Relaxed crystal structures

Sr4O2(SO4)S (C222), relaxed in r2SCAN:
{"group": "C222", "cell": {"a": 3.667, "b": 14.321, "c": 8.771}, "sites": [["Sr", "8l", 0.2174, 0.3657, 0.2162], ["S", "2a", 0, 0, 0], ["S", "2d", 0, 0, 0.5], ["O", "4k", 0.25, 0.25, 0.7999], ["O", "8l", 0.2158, 0.0615, 0.6015]]}

Sr4O2(SO4)S (P21), relaxed in r2SCAN:
{"group": "P2_1", "cell": {"a": 9.712, "b": 8.049, "c": 6.276, "beta": 114.63}, "sites": [["Sr", "2a", 0.1865, -0.0172, 0.1424], ["Sr", "2a", 0.8863, 0.803, 0.39], ["Sr", "2a", 0.4743, 0.646, 0.9603], ["Sr", "2a", 0.4429, 0.3889, 0.4778], ["O", "2a", 0.3698, 0.3715, 0.7922], ["O", "2a", 0.5917, 0.6219, 0.6984], ["S", "2a", 0.1437, 0.5833, 0.1167], ["O", "2a", 0.155, 0.4305, 0.2535], ["O", "2a", 0.0857, 0.5427, -0.1351], ["O", "2a", 0.2947, 0.6649, 0.2009], ["O", "2a", 0.0334, 0.6986, 0.1451], ["S", "2a", 0.7707, 0.4422, 0.3224]]}

Sr4O2(SO4)S (P1), relaxed in r2SCAN:
{"group": "P1", "cell": {"a": 5.013, "b": 5.437, "c": 47.894, "alpha": 93.28, "beta": 93.05, "gamma": 89.55}, "sites": [["Sr", "1a", 0, 0, 0], ["Sr", "1a", 0.5092, 0.4879, -0.001], ["O", "1a", 0.4881, -0.0081, -0.0085], ["O", "1a", 0.0196, 0.448, 0.0067], ["O", "1a", 0.0289, 0.0072, 0.0541], ["O", "1a", 0.5341, 0.5269, 0.0538], ["Sr", "1a", 0.5294, 0.0164, 0.0542], ["Sr", "1a", 0.034, 0.5184, 0.0551], ["Sr", "1a", 0.058, 0.0442, 0.1082], ["Sr", "1a", 0.5591, 0.5439, 0.1079], ["O", "1a", 0.5574, 0.044, 0.1072], ["O", "1a", 0.0601, 0.5368, 0.1095], ["O", "1a", 0.0858, 0.0694, 0.1627], ["O", "1a", 0.5855, 0.574, 0.1611], ["Sr", "1a", 0.5854, 0.0686, 0.1618], ["Sr", "1a", 0.0861, 0.5692, 0.1622], ["Sr", "1a", 0.1129, 0.0959, 0.2159], ["Sr", "1a", 0.6127, 0.5944, 0.2154], ["O", "1a", 0.6131, 0.1003, 0.2164], ["O", "1a", 0.113, 0.5936, 0.2158], ["O", "1a", 0.1418, 0.1319, 0.2737], ["O", "1a", 0.6378, 0.6456, 0.2653], ["Sr", "1a", 0.6392, 0.1117, 0.2684], ["Sr", "1a", 0.1406, 0.6219, 0.2707], ["Sr", "1a", 0.1689, 0.1543, 0.3277], ["S", "1a", 0.1718, 0.657, 0.3331], ["Sr", "1a", 0.687, 0.6722, 0.3634], ["S", "1a", 0.6852, 0.1705, 0.3599], ["Sr", "1a", 0.7155, 0.2024, 0.4237], ["S", "1a", 0.7164, 0.7033, 0.4254], ["S", "1a", 0.2327, 0.2195, 0.4579], ["Sr", "1a", 0.2328, 0.7196, 0.4581], ["Sr", "1a", 0.262, 0.251, 0.5208], ["S", "1a", 0.2615, 0.7506, 0.5201], ["Sr", "1a", 0.7787, 0.7677, 0.5542], ["S", "1a", 0.7795, 0.2685, 0.5558], ["Sr", "1a", 0.8103, 0.2991, 0.6171], ["S", "1a", 0.3103, 0.7991, 0.6169], ["O", "1a", 0.5294, 0.7076, 0.5996], ["O", "1a", 0.0737, 0.8733, 0.5996], ["O", "1a", 0.4042, 0.0232, 0.6341], ["O", "1a", 0.2335, 0.592, 0.634], ["Sr", "1a", 0.3415, 0.3301, 0.6792], ["S", "1a", 0.8418, 0.8302, 0.6795], ["O", "1a", 0.9202, 0.0346, 0.6624], ["O", "1a", 0.746, 0.6087, 0.6624], ["O", "1a", 1.0779, 0.7531, 0.697], ["O", "1a", 0.6364, 0.4383, 0.723], ["Sr", "1a", 0.3725, 0.8609, 0.7405], ["S", "1a", 0.8724, 0.3607, 0.7404], ["O", "1a", 1.0906, 0.2656, 0.723], ["O", "1a", 0.6232, 0.9248, 0.697], ["O", "1a", 0.9692, 0.5822, 0.7576], ["O", "1a", 0.7929, 0.1565, 0.7576], ["Sr", "1a", 0.9043, 0.8914, 0.8029], ["S", "1a", 0.4033, 0.3922, 0.8025], ["O", "1a", 0.4867, 0.5954, 0.7854], ["O", "1a", 0.3034, 0.1718, 0.7854], ["O", "1a", 0.6373, 0.3105, 0.82], ["O", "1a", 0.2079, 1.0141, 0.8473], ["Sr", "1a", 0.9338, 0.4182, 0.863], ["S", "1a", 0.4346, 0.9197, 0.8652], ["O", "1a", 0.6494, 0.8174, 0.8475], ["O", "1a", 0.1863, 0.4917, 0.8199], ["O", "1a", 0.5446, 0.125, 0.884], ["O", "1a", 0.3368, 0.7253, 0.8824], ["Sr", "1a", 0.478, -0.0486, 0.94], ["S", "1a", 0.9846, 0.4653, 0.941], ["O", "1a", 0.913, 0.2096, 0.9476], ["O", "1a", 0.9156, 0.5002, 0.9114], ["O", "1a", 0.2776, 0.4964, 0.9468], ["O", "1a", 0.8356, 0.6566, 0.9572]]}

Sr4O2(SO4)S (P1), relaxed in r2SCAN:
{"group": "P1", "cell": {"a": 8.213, "b": 5.489, "c": 28.273, "alpha": 89.77, "beta": 86.57, "gamma": 90.16}, "sites": [["Sr", "1a", 0, 0.25, 0], ["O", "1a", -0.0031, 0.7421, 0.0102], ["Sr", "1a", 0.2828, 0.7624, 0.9649], ["O", "1a", 0.2725, 0.221, 0.963], ["Sr", "1a", 0.5687, 0.2561, 0.9483], ["O", "1a", 0.5747, 0.7372, 0.9423], ["Sr", "1a", 0.8715, 0.7538, 0.9208], ["O", "1a", 0.8802, 0.243, 0.9204], ["Sr", "1a", 0.1926, 0.2574, 0.8834], ["O", "1a", 0.1883, 0.7389, 0.8882], ["Sr", "1a", 0.4999, 0.7541, 0.8562], ["O", "1a", 0.4956, 0.2479, 0.8583], ["Sr", "1a", 0.7968, 0.2554, 0.8333], ["O", "1a", 0.7985, 0.7493, 0.8327], ["Sr", "1a", 0.1001, 0.7598, 0.8059], ["O", "1a", 0.1034, 0.2389, 0.8007], ["Sr", "1a", 0.4248, 0.2562, 0.7684], ["O", "1a", 0.4147, 0.7458, 0.7694], ["Sr", "1a", 0.7262, 0.7685, 0.7432], ["O", "1a", 0.7256, 0.2319, 0.75], ["Sr", "1a", 0.0131, 0.2659, 0.7203], ["O", "1a", 0.0174, 0.7238, 0.7264], ["Sr", "1a", 0.2831, 0.761, 0.6929], ["O", "1a", 0.3098, 0.234, 0.6891], ["Sr", "1a", 0.7302, 0.744, 0.0619], ["S", "1a", 0.661, 0.2438, 0.0564], ["Sr", "1a", 0.1607, 0.7458, 0.0824], ["S", "1a", 0.1499, 0.2456, 0.0907], ["Sr", "1a", 0.4277, 0.2434, 0.1465], ["S", "1a", 0.4519, 0.7435, 0.1448], ["Sr", "1a", 0.8818, 0.2425, 0.1612], ["S", "1a", 0.9015, 0.7427, 0.1572], ["Sr", "1a", 0.6551, 0.7416, 0.2417], ["S", "1a", 0.6032, 0.2411, 0.2364], ["Sr", "1a", 0.1869, 0.7405, 0.2171], ["S", "1a", 0.1287, 0.2408, 0.231], ["Sr", "1a", 0.4292, 0.2464, 0.6126], ["Sr", "1a", -0.0589, 0.1722, 0.565], ["S", "1a", 0.6978, 0.7418, 0.6107], ["O", "1a", 0.8348, 0.8467, 0.6346], ["O", "1a", 0.5457, 0.7506, 0.642], ["O", "1a", 0.6738, 0.8937, 0.5677], ["O", "1a", 0.7243, 0.4824, 0.597], ["S", "1a", 0.1929, 0.7049, 0.574], ["O", "1a", 0.3546, 0.6617, 0.5502], ["O", "1a", 0.0658, 0.7403, 0.5396], ["O", "1a", 0.1976, 0.93, 0.6033], ["O", "1a", 0.151, 0.4915, 0.605], ["Sr", "1a", 0.0929, 0.6775, 0.4489], ["Sr", "1a", 0.5776, 0.7488, 0.4855], ["S", "1a", 0.833, 0.2227, 0.4512], ["O", "1a", 0.6821, 0.1948, 0.4266], ["O", "1a", -0.0239, 0.2585, 0.4176], ["O", "1a", 0.8571, 0.0019, 0.4808], ["O", "1a", 0.8227, 0.437, 0.4837], ["S", "1a", 0.3305, 0.2135, 0.4826], ["O", "1a", 0.1679, 0.2593, 0.5056], ["O", "1a", 0.457, 0.1889, 0.5173], ["O", "1a", 0.3286, -0.0162, 0.4549], ["O", "1a", 0.3697, 0.422, 0.45], ["Sr", "1a", 0.4939, 0.2686, 0.3568], ["Sr", "1a", -0.0075, 0.2289, 0.3254], ["S", "1a", 0.7391, 0.7393, 0.3615], ["O", "1a", 0.8821, 0.7573, 0.3896], ["O", "1a", 0.5868, 0.7124, 0.3917], ["O", "1a", 0.7283, 0.9591, 0.3307], ["O", "1a", 0.7507, 0.5233, 0.3295], ["S", "1a", 0.2366, 0.7464, 0.3287], ["O", "1a", 0.3791, 0.7147, 0.2951], ["O", "1a", 0.0836, 0.749, 0.3035], ["O", "1a", 0.2475, 0.979, 0.3548], ["O", "1a", 0.2282, 0.5375, 0.3626]]}

Sr4O2(SO4)S (P1), relaxed in r2SCAN:
{"group": "P1", "cell": {"a": 7.81, "b": 5.003, "c": 32.46, "alpha": 90.23, "beta": 96.95, "gamma": 90.03}, "sites": [["Sr", "1a", 0, 0.71, 0.941], ["Sr", "1a", 0.5163, 0.6909, 0.9562], ["S", "1a", 1.2579, 0.2183, 0.9502], ["S", "1a", 0.7357, 0.1833, 0.9493], ["Sr", "1a", 0.0287, 0.2043, 0.0213], ["Sr", "1a", 0.5342, 0.199, 0.0279], ["O", "1a", 0.0311, 0.7041, 0.0185], ["O", "1a", 0.5371, 0.6996, 0.0278], ["Sr", "1a", -0.1852, 0.7035, 0.0745], ["Sr", "1a", 0.3016, 0.7026, 0.0738], ["O", "1a", -0.1867, 0.2037, 0.076], ["O", "1a", 0.3045, 0.2025, 0.0758], ["Sr", "1a", 0.0891, 0.2045, 0.1334], ["Sr", "1a", 0.5894, 0.205, 0.1348], ["O", "1a", 0.0885, 0.7044, 0.1325], ["O", "1a", 0.5896, 0.7051, 0.134], ["Sr", "1a", -0.135, 0.706, 0.1872], ["Sr", "1a", 0.3669, 0.7063, 0.187], ["O", "1a", -0.1345, 0.206, 0.1881], ["O", "1a", 0.3669, 0.2063, 0.188], ["Sr", "1a", 0.1455, 0.2078, 0.2463], ["Sr", "1a", 0.6468, 0.2076, 0.2479], ["O", "1a", 0.1449, 0.7078, 0.245], ["O", "1a", 0.6453, 0.7075, 0.2456], ["Sr", "1a", -0.0768, 0.71, 0.2964], ["Sr", "1a", 0.4179, 0.7081, 0.2961], ["O", "1a", -0.0746, 0.21, 0.298], ["O", "1a", 0.4182, 0.208, 0.2977], ["Sr", "1a", 0.4567, 0.2085, 0.3725], ["Sr", "1a", 0.9683, 0.2149, 0.3731], ["S", "1a", 0.2111, 0.707, 0.3752], ["S", "1a", 0.7069, 0.7134, 0.3677], ["Sr", "1a", -0.2365, 0.7383, 0.4556], ["Sr", "1a", 0.2668, 0.6738, 0.4751], ["S", "1a", 0.9826, 0.2448, 0.4659], ["S", "1a", 0.5025, 0.1752, 0.465], ["Sr", "1a", 0.2668, 0.1554, 0.6124], ["Sr", "1a", 0.7311, 0.2362, 0.5434], ["S", "1a", 0.5087, 0.6783, 0.587], ["O", "1a", 0.6705, 0.5545, 0.6063], ["O", "1a", 0.3707, 0.6368, 0.6137], ["O", "1a", 0.5298, 0.9704, 0.5819], ["O", "1a", 0.4644, 0.5473, 0.546], ["S", "1a", -0.0003, 0.7233, 0.5646], ["O", "1a", 0.1439, 0.826, 0.5445], ["O", "1a", 0.8355, 0.7442, 0.5357], ["O", "1a", -0.018, 0.8897, 0.602], ["O", "1a", 0.0204, 0.4403, 0.577], ["Sr", "1a", 0.8816, 0.6593, 0.6689], ["Sr", "1a", 0.4187, 0.7573, 0.7433], ["S", "1a", 0.638, 0.1814, 0.6964], ["O", "1a", 0.4747, 0.0631, 0.6772], ["O", "1a", 0.7741, 0.1391, 0.6693], ["O", "1a", 0.684, 0.0436, 0.737], ["O", "1a", 0.6235, 0.473, 0.704], ["S", "1a", 0.1479, 0.2357, 0.7159], ["O", "1a", 0.004, 0.3541, 0.7351], ["O", "1a", 0.3112, 0.2773, 0.7432], ["O", "1a", 0.1255, -0.0558, 0.7083], ["O", "1a", 0.1535, 0.3741, 0.6755], ["Sr", "1a", 0.3947, 0.1793, 0.8689], ["Sr", "1a", 0.8622, 0.2614, 0.8], ["S", "1a", 0.6439, 0.6931, 0.8476], ["O", "1a", 0.8068, 0.5866, 0.8678], ["O", "1a", 0.5075, 0.6708, 0.8762], ["O", "1a", 0.6533, 0.9779, 0.8361], ["O", "1a", 0.5888, 0.5312, 0.8096], ["S", "1a", 0.13, 0.7382, 0.8259], ["O", "1a", 0.272, 0.8618, 0.8063], ["O", "1a", 0.965, 0.7799, 0.7992], ["O", "1a", 0.1278, 0.8676, 0.8669], ["O", "1a", 0.1558, 0.4456, 0.8308]]}

Sr4O2(SO4)S (P1), relaxed in r2SCAN:
{"group": "P1", "cell": {"a": 6.502, "b": 6.406, "c": 31.257, "alpha": 91.66, "beta": 91.19, "gamma": 104.06}, "sites": [["Sr", "1a", 0, 0, 0], ["Sr", "1a", 0.4885, 0.5021, -0.0023], ["O", "1a", 0.2491, 0.7588, -0.0047], ["O", "1a", 0.7443, 0.2481, 0], ["Sr", "1a", 0.5033, 0.0107, 0.0487], ["Sr", "1a", 0.0008, 0.5104, 0.048], ["O", "1a", 0.2521, 0.2618, 0.0518], ["O", "1a", 0.7529, 0.7605, 0.0516], ["Sr", "1a", 0.0111, 0.0225, 0.1108], ["Sr", "1a", 0.5115, 0.5216, 0.1102], ["O", "1a", 0.2608, 0.772, 0.11], ["O", "1a", 0.7621, 0.2724, 0.1107], ["Sr", "1a", 0.519, 0.0316, 0.1641], ["Sr", "1a", 0.0189, 0.5315, 0.1639], ["O", "1a", 0.2695, 0.2819, 0.1663], ["O", "1a", 0.769, 0.7818, 0.1663], ["Sr", "1a", 0.0277, 0.0428, 0.2261], ["Sr", "1a", 0.5281, 0.5425, 0.2263], ["O", "1a", 0.2783, 0.7923, 0.2251], ["O", "1a", 0.7773, 0.2926, 0.2252], ["Sr", "1a", 0.5347, 0.0513, 0.2757], ["Sr", "1a", 0.0355, 0.5517, 0.2758], ["O", "1a", 0.2828, 0.2983, 0.2783], ["O", "1a", 0.7875, 0.8048, 0.2782], ["Sr", "1a", 0.2904, 0.3074, 0.3544], ["Sr", "1a", 0.7983, 0.8208, 0.3542], ["S", "1a", 0.301, 0.8054, 0.354], ["S", "1a", 0.791, 0.323, 0.3525], ["Sr", "1a", 0.341, 0.8026, 0.4479], ["Sr", "1a", 0.7744, 0.3592, 0.445], ["S", "1a", 0.317, 0.306, 0.451], ["S", "1a", 0.8084, 0.8578, 0.4509], ["Sr", "1a", 0.2295, 0.7592, 0.918], ["Sr", "1a", 0.7498, 0.2317, 0.9251], ["S", "1a", 0.2235, 0.2512, 0.924], ["S", "1a", 0.7454, 0.7192, 0.9237], ["Sr", "1a", 0.0583, 0.1077, 0.5327], ["S", "1a", 0.0596, 0.62, 0.5474], ["O", "1a", -0.0472, 0.4468, 0.5166], ["O", "1a", 0.1449, 0.5242, 0.5841], ["O", "1a", 0.2406, 0.7695, 0.5271], ["O", "1a", -0.0898, 0.7445, 0.5612], ["Sr", "1a", 0.5461, 0.6611, 0.5901], ["S", "1a", 0.5747, 0.1653, 0.5888], ["O", "1a", 0.4842, 0.015, 0.6224], ["O", "1a", 0.6785, 0.0473, 0.558], ["O", "1a", 0.7259, 0.3572, 0.6078], ["O", "1a", 0.4101, 0.2483, 0.5665], ["Sr", "1a", 0.006, 0.4609, 0.6643], ["S", "1a", -0.0182, -0.0402, 0.6649], ["O", "1a", 0.0503, 0.1096, 0.6305], ["O", "1a", -0.0874, 0.08, 0.7013], ["O", "1a", 0.8019, 0.7794, 0.6513], ["O", "1a", 0.1512, 0.8595, 0.6793], ["Sr", "1a", 0.5128, -0.0227, 0.7076], ["S", "1a", 0.487, 0.4754, 0.7097], ["O", "1a", 0.5578, 0.6439, 0.7432], ["O", "1a", 0.4129, 0.5728, 0.6713], ["O", "1a", 0.3052, 0.3059, 0.7235], ["O", "1a", 0.659, 0.3719, 0.6993], ["Sr", "1a", 0.0972, 0.2153, 0.79], ["S", "1a", 0.1332, 0.7246, 0.7961], ["O", "1a", -0.0316, 0.5662, 0.7711], ["O", "1a", 0.2653, 0.6036, 0.8195], ["O", "1a", 0.2563, 0.8865, 0.7683], ["O", "1a", 0.0358, 0.8439, 0.8284], ["Sr", "1a", 0.6562, 0.6611, 0.8284], ["S", "1a", 0.6264, 0.155, 0.8246], ["O", "1a", 0.5347, -0.002, 0.8566], ["O", "1a", 0.6989, 0.0408, 0.7879], ["O", "1a", 0.8146, 0.3125, 0.8439], ["O", "1a", 0.476, 0.277, 0.8099]]}

Sr4O2(SO4)S (P1), relaxed in r2SCAN:
{"group": "P1", "cell": {"a": 7.899, "b": 5.025, "c": 32.169, "alpha": 90.29, "beta": 97.05, "gamma": 90}, "sites": [["Sr", "1a", 0, 0.71, 0.941], ["Sr", "1a", 0.5181, 0.6879, 0.9563], ["S", "1a", 0.2587, 0.219, 0.9504], ["S", "1a", 0.7354, 0.1799, 0.9495], ["Sr", "1a", 0.0292, 0.2035, 0.0221], ["Sr", "1a", 0.5351, 0.1976, 0.029], ["O", "1a", 0.0313, 0.7033, 0.019], ["O", "1a", 0.5379, 0.6983, 0.0286], ["Sr", "1a", 0.816, 0.7028, 0.074], ["Sr", "1a", 0.3002, 0.7017, 0.0731], ["O", "1a", 0.8143, 0.2031, 0.0759], ["O", "1a", 0.3034, 0.2016, 0.0756], ["Sr", "1a", 0.0918, 0.2042, 0.1362], ["Sr", "1a", 0.5925, 0.2047, 0.1378], ["O", "1a", 0.0904, 0.704, 0.1341], ["O", "1a", 0.5923, 0.7047, 0.1363], ["Sr", "1a", 0.8664, 0.7058, 0.1853], ["Sr", "1a", 0.3665, 0.7062, 0.1851], ["O", "1a", 0.8667, 0.2058, 0.1861], ["O", "1a", 0.3661, 0.2062, 0.1862], ["Sr", "1a", 0.4028, 0.209, 0.2627], ["Sr", "1a", 0.9047, 0.208, 0.2625], ["S", "1a", 0.1548, 0.7087, 0.2628], ["S", "1a", 0.6549, 0.7083, 0.2635], ["Sr", "1a", 0.4351, 0.7121, 0.3428], ["Sr", "1a", 0.9548, 0.7103, 0.3421], ["O", "1a", 0.4345, 0.2122, 0.3392], ["O", "1a", 0.95, 0.2098, 0.3389], ["Sr", "1a", 0.2156, 0.2103, 0.3894], ["Sr", "1a", 0.7135, 0.2152, 0.3808], ["O", "1a", 0.2202, 0.7104, 0.3936], ["O", "1a", 0.717, 0.7149, 0.3835], ["Sr", "1a", 0.7678, 0.7256, 0.456], ["Sr", "1a", 0.2654, 0.703, 0.4719], ["S", "1a", 0.9927, 0.2343, 0.4624], ["S", "1a", 0.5158, 0.1941, 0.4615], ["Sr", "1a", 0.2628, 0.1555, 0.6118], ["Sr", "1a", 0.7266, 0.2364, 0.5441], ["S", "1a", 0.5052, 0.6785, 0.5868], ["O", "1a", 0.6665, 0.5602, 0.6066], ["O", "1a", 0.3688, 0.6358, 0.6137], ["O", "1a", 0.5234, 0.9699, 0.5812], ["O", "1a", 0.4629, 0.546, 0.5456], ["S", "1a", 0.9973, 0.7216, 0.5651], ["O", "1a", 0.1392, 0.823, 0.5447], ["O", "1a", 0.8336, 0.7456, 0.5365], ["O", "1a", 0.9827, 0.8853, 0.6033], ["O", "1a", 0.0161, 0.4382, 0.5771], ["Sr", "1a", 0.8791, 0.6587, 0.6698], ["Sr", "1a", 0.4154, 0.7547, 0.7424], ["S", "1a", 0.6352, 0.1799, 0.6962], ["O", "1a", 0.4722, 0.0667, 0.6768], ["O", "1a", 0.7693, 0.1372, 0.6688], ["O", "1a", 0.6801, 0.0389, 0.7368], ["O", "1a", 0.6229, 0.4699, 0.7045], ["S", "1a", 0.1451, 0.2336, 0.716], ["O", "1a", 0.0016, 0.3467, 0.7355], ["O", "1a", 0.3066, 0.2763, 0.7435], ["O", "1a", 0.1246, 0.9435, 0.7077], ["O", "1a", 0.1494, 0.3746, 0.6754], ["Sr", "1a", 0.3883, 0.1771, 0.8679], ["Sr", "1a", 0.857, 0.2579, 0.8004], ["S", "1a", 0.6382, 0.6919, 0.8471], ["O", "1a", 0.8005, 0.5907, 0.8676], ["O", "1a", 0.5029, 0.668, 0.8757], ["O", "1a", 0.6449, 0.9752, 0.8352], ["O", "1a", 0.5854, 0.5281, 0.8089], ["S", "1a", 0.1242, 0.735, 0.8254], ["O", "1a", 0.2657, 0.8533, 0.8055], ["O", "1a", 0.961, 0.7776, 0.7985], ["O", "1a", 0.1233, 0.8676, 0.8666], ["O", "1a", 0.1481, 0.4436, 0.831]]}

Sr4O2(SO4)S (P1), relaxed in r2SCAN:
{"group": "P1", "cell": {"a": 8.106, "b": 5.012, "c": 32.372, "alpha": 90.44, "beta": 100.06, "gamma": 89.9}, "sites": [["Sr", "1a", 0.989, 0.71, 0.941], ["Sr", "1a", 0.519, 0.6914, 0.9555], ["S", "1a", 0.2611, 0.2216, 0.9507], ["S", "1a", 0.7409, 0.1842, 0.9516], ["Sr", "1a", 0.0497, 0.2065, 0.0236], ["Sr", "1a", 0.558, 0.2026, 0.0318], ["O", "1a", 0.0476, 0.7065, 0.0185], ["O", "1a", 0.5561, 0.7028, 0.0282], ["Sr", "1a", 0.8425, 0.7076, 0.0686], ["Sr", "1a", 0.3234, 0.7058, 0.0678], ["O", "1a", 0.8426, 0.2081, 0.0725], ["O", "1a", 0.3281, 0.2057, 0.072], ["Sr", "1a", 0.3871, 0.21, 0.1482], ["Sr", "1a", 0.8895, 0.2111, 0.1486], ["S", "1a", 0.139, 0.7104, 0.1484], ["S", "1a", 0.6385, 0.7109, 0.148], ["Sr", "1a", 0.4453, 0.7143, 0.2279], ["Sr", "1a", 0.9439, 0.7145, 0.2282], ["O", "1a", 0.4422, 0.2141, 0.2249], ["O", "1a", 0.9423, 0.2143, 0.2251], ["Sr", "1a", 0.2232, 0.2164, 0.2691], ["Sr", "1a", 0.7229, 0.2162, 0.2695], ["O", "1a", 0.2258, 0.7166, 0.2723], ["O", "1a", 0.7257, 0.7164, 0.2728], ["Sr", "1a", 0.2777, 0.7207, 0.3486], ["Sr", "1a", 0.7841, 0.7197, 0.3494], ["S", "1a", 0.0272, 0.2202, 0.3472], ["S", "1a", 0.5303, 0.2197, 0.3495], ["Sr", "1a", 0.3209, 0.225, 0.4265], ["Sr", "1a", 0.8439, 0.2231, 0.4291], ["O", "1a", 0.3266, 0.7253, 0.4257], ["O", "1a", 0.8391, 0.7224, 0.4271], ["Sr", "1a", 0.6074, 0.7287, 0.4631], ["Sr", "1a", 0.1232, 0.7231, 0.4768], ["O", "1a", 0.6059, 0.2308, 0.4746], ["O", "1a", 0.1134, 0.2239, 0.468], ["Sr", "1a", 0.1647, 0.1578, 0.6132], ["Sr", "1a", 0.6202, 0.2446, 0.5478], ["S", "1a", 0.4067, 0.6916, 0.5874], ["O", "1a", 0.5679, 0.5819, 0.6091], ["O", "1a", 0.2738, 0.6338, 0.6121], ["O", "1a", 0.4161, 0.9859, 0.583], ["O", "1a", 0.3687, 0.5671, 0.5451], ["S", "1a", 0.893, 0.7259, 0.5689], ["O", "1a", 0.0221, 0.8423, 0.5481], ["O", "1a", 0.7257, 0.7571, 0.5417], ["O", "1a", 0.8936, 0.8723, 0.6091], ["O", "1a", 0.9169, 0.4369, 0.5771], ["Sr", "1a", 0.7896, 0.6636, 0.6732], ["Sr", "1a", 0.3392, 0.7597, 0.7424], ["S", "1a", 0.5495, 0.1848, 0.6976], ["O", "1a", 0.3852, 0.0756, 0.6781], ["O", "1a", 0.6746, 0.1407, 0.6702], ["O", "1a", 0.6012, 0.0415, 0.7381], ["O", "1a", 0.541, 0.4754, 0.7063], ["S", "1a", 0.0634, 0.2361, 0.7171], ["O", "1a", 0.9258, 0.3436, 0.7367], ["O", "1a", 0.2267, 0.2835, 0.7445], ["O", "1a", 0.0451, 0.9449, 0.7088], ["O", "1a", 0.0573, 0.3779, 0.6765], ["Sr", "1a", 0.3318, 0.1833, 0.8654], ["Sr", "1a", 0.7906, 0.2645, 0.8012], ["S", "1a", 0.5832, 0.7015, 0.8464], ["O", "1a", 0.7471, 0.6055, 0.8668], ["O", "1a", 0.4568, 0.6719, 0.8748], ["O", "1a", 0.5831, 0.9867, 0.8347], ["O", "1a", 0.5257, 0.538, 0.8079], ["S", "1a", 0.0628, 0.7396, 0.8251], ["O", "1a", 0.1993, 0.8468, 0.8051], ["O", "1a", 0.8987, 0.7866, 0.7981], ["O", "1a", 0.0726, 0.8781, 0.8661], ["O", "1a", 0.0826, 0.4473, 0.8317]]}

Sr4O2(SO4)S (P1), relaxed in r2SCAN:
{"group": "P1", "cell": {"a": 8.143, "b": 5.01, "c": 31.838, "alpha": 90.54, "beta": 91.35, "gamma": 90}, "sites": [["Sr", "1a", 0.006, 0.71, 0.941], ["Sr", "1a", 0.5335, 0.685, 0.9462], ["S", "1a", 0.2675, 0.2094, 0.9461], ["S", "1a", 0.7632, 0.1884, 0.949], ["Sr", "1a", 0.0205, 0.2053, 0.0218], ["Sr", "1a", 0.5236, 0.1998, 0.0246], ["O", "1a", 0.0218, 0.7053, 0.0164], ["O", "1a", 0.5228, 0.6997, 0.02], ["Sr", "1a", 0.7794, 0.7057, 0.0633], ["Sr", "1a", 0.273, 0.7046, 0.0627], ["O", "1a", 0.7787, 0.2062, 0.068], ["O", "1a", 0.2739, 0.2047, 0.0672], ["Sr", "1a", 0.2826, 0.2097, 0.1433], ["Sr", "1a", 0.7833, 0.2104, 0.1438], ["S", "1a", 0.0334, 0.7098, 0.1433], ["S", "1a", 0.5333, 0.7104, 0.1433], ["Sr", "1a", 0.2905, 0.7148, 0.2232], ["Sr", "1a", 0.7915, 0.715, 0.2234], ["O", "1a", 0.2901, 0.2146, 0.2201], ["O", "1a", 0.7908, 0.2148, 0.2206], ["Sr", "1a", 0.0447, 0.2172, 0.2645], ["Sr", "1a", 0.5441, 0.2174, 0.264], ["O", "1a", 0.0453, 0.7174, 0.268], ["O", "1a", 0.5451, 0.7176, 0.2675], ["Sr", "1a", 0.0574, 0.7216, 0.3445], ["Sr", "1a", 0.5512, 0.7228, 0.3438], ["S", "1a", 0.8033, 0.2217, 0.345], ["S", "1a", 0.3017, 0.2223, 0.3425], ["Sr", "1a", 0.0693, 0.2262, 0.4245], ["Sr", "1a", 0.5473, 0.228, 0.4219], ["O", "1a", 0.0656, 0.7254, 0.4224], ["O", "1a", 0.5536, 0.7284, 0.4211], ["Sr", "1a", 0.3194, 0.7267, 0.4719], ["Sr", "1a", 0.812, 0.7322, 0.4579], ["O", "1a", 0.3148, 0.2273, 0.4632], ["O", "1a", 0.8032, 0.2346, 0.4699], ["Sr", "1a", 0.2784, 0.1636, 0.608], ["Sr", "1a", 0.7731, 0.2494, 0.543], ["S", "1a", 0.5359, 0.6971, 0.5825], ["O", "1a", 0.6836, 0.5895, 0.6043], ["O", "1a", 0.3888, 0.6389, 0.6073], ["O", "1a", 0.5472, 0.9914, 0.5779], ["O", "1a", 0.5237, 0.5709, 0.5402], ["S", "1a", 0.0333, 0.7307, 0.564], ["O", "1a", 0.175, 0.8452, 0.5432], ["O", "1a", 0.8833, 0.7618, 0.5368], ["O", "1a", 0.0102, 0.8786, 0.6042], ["O", "1a", 0.0514, 0.4418, 0.5725], ["Sr", "1a", 0.8681, 0.6683, 0.6681], ["Sr", "1a", 0.3746, 0.7622, 0.7357], ["S", "1a", 0.6135, 0.1896, 0.6923], ["O", "1a", 0.461, 0.0823, 0.6727], ["O", "1a", 0.7545, 0.1451, 0.6648], ["O", "1a", 0.6398, 0.0456, 0.7327], ["O", "1a", 0.6007, 0.4804, 0.7012], ["S", "1a", 0.1152, 0.2416, 0.7122], ["O", "1a", -0.0338, 0.3479, 0.7318], ["O", "1a", 0.2609, 0.2859, 0.7399], ["O", "1a", 0.1013, 0.9512, 0.7031], ["O", "1a", 0.1353, 0.3871, 0.6719], ["Sr", "1a", 0.2973, 0.19, 0.8563], ["Sr", "1a", 0.7907, 0.2699, 0.7965], ["S", "1a", 0.5532, 0.7037, 0.8398], ["O", "1a", 0.7011, 0.603, 0.8609], ["O", "1a", 0.4108, 0.6806, 0.8685], ["O", "1a", 0.5642, 0.9886, 0.8279], ["O", "1a", 0.5179, 0.5398, 0.8012], ["S", "1a", 0.0496, 0.7446, 0.82], ["O", "1a", 0.1962, 0.843, 0.7983], ["O", "1a", 0.9003, 0.7933, 0.7939], ["O", "1a", 0.042, 0.8881, 0.8607], ["O", "1a", 0.0617, 0.4527, 0.8274]]}
